Relaxed structures: P42/mnm MgF2(110) on I41/amd ScVO4(100)

2 cells of MgF2(110) on 1 of ScVO4(100), with [001] along [001]; the film is strained by +4.5% and +1.1% in the plane and −0.5% along its normal. The learned potential PET-MAD placed the film on the substrate, for up to three pairs of terminations. DFT then relaxed up to 6 Å on each side of the interface, with the rest of the substrate held and the rest of the film rigid, and the same atoms of each slab alone.

The strained slab of P42/mnm MgF2(110) alone (48 F and 24 Mg atoms), relaxed in r2SCAN+rVV10:
72
Lattice="6.1175 0 0 0 6.7749 0 0 0 32" pbc="T T F"
F 1.892 3.33 6.625
F 4.951 3.33 6.626
Mg 0.363 3.33 7.746
Mg 3.422 3.33 7.746
F 0.364 1.2 7.794
F 3.423 1.2 7.795
F 0.364 5.46 7.795
F 3.422 5.461 7.796
Mg 1.893 6.718 7.981
Mg 4.952 6.717 7.981
F 1.893 3.33 9.152
F 4.951 3.33 9.151
F 1.893 6.716 9.899
F 4.952 6.716 9.899
F 0.364 1.989 11.148
F 3.422 1.989 11.148
Mg 1.893 3.329 11.115
Mg 4.952 3.329 11.115
F 0.364 4.668 11.149
F 3.423 4.668 11.149
Mg 0.364 6.716 11.182
Mg 3.423 6.716 11.182
F 1.893 6.717 12.425
F 4.952 6.717 12.425
F 1.893 3.326 13.119
F 4.952 3.326 13.119
F 0.363 1.274 14.389
F 3.422 1.274 14.389
Mg 0.364 3.329 14.386
Mg 3.423 3.329 14.386
F 0.364 5.382 14.383
F 3.423 5.382 14.383
Mg 1.893 6.716 14.386
Mg 4.952 6.716 14.386
F 1.893 3.33 15.652
F 4.952 3.33 15.652
F 1.893 6.714 16.346
F 4.952 6.714 16.346
F 0.364 1.995 17.609
F 3.423 1.995 17.609
Mg 1.893 3.329 17.612
Mg 4.952 3.329 17.612
F 0.363 4.662 17.616
F 3.422 4.662 17.616
Mg 0.364 6.716 17.612
Mg 3.423 6.716 17.612
F 1.893 6.717 18.878
F 4.952 6.717 18.878
F 1.893 3.326 19.572
F 4.952 3.326 19.572
Mg 0.364 3.33 20.815
Mg 3.422 3.33 20.815
F 0.363 1.28 20.854
F 3.422 1.28 20.854
F 0.364 5.378 20.855
F 3.423 5.378 20.855
Mg 1.892 6.716 20.887
Mg 4.951 6.716 20.887
F 1.894 3.332 22.101
F 4.952 3.332 22.101
F 1.891 6.712 22.855
F 4.95 6.712 22.855
Mg 1.894 3.329 24.015
Mg 4.953 3.329 24.015
F 0.365 2.071 24.214
F 3.424 2.071 24.214
F 0.365 4.586 24.213
F 3.424 4.586 24.213
Mg 0.363 6.715 24.247
Mg 3.422 6.715 24.247
F 1.891 6.719 25.383
F 4.95 6.719 25.383
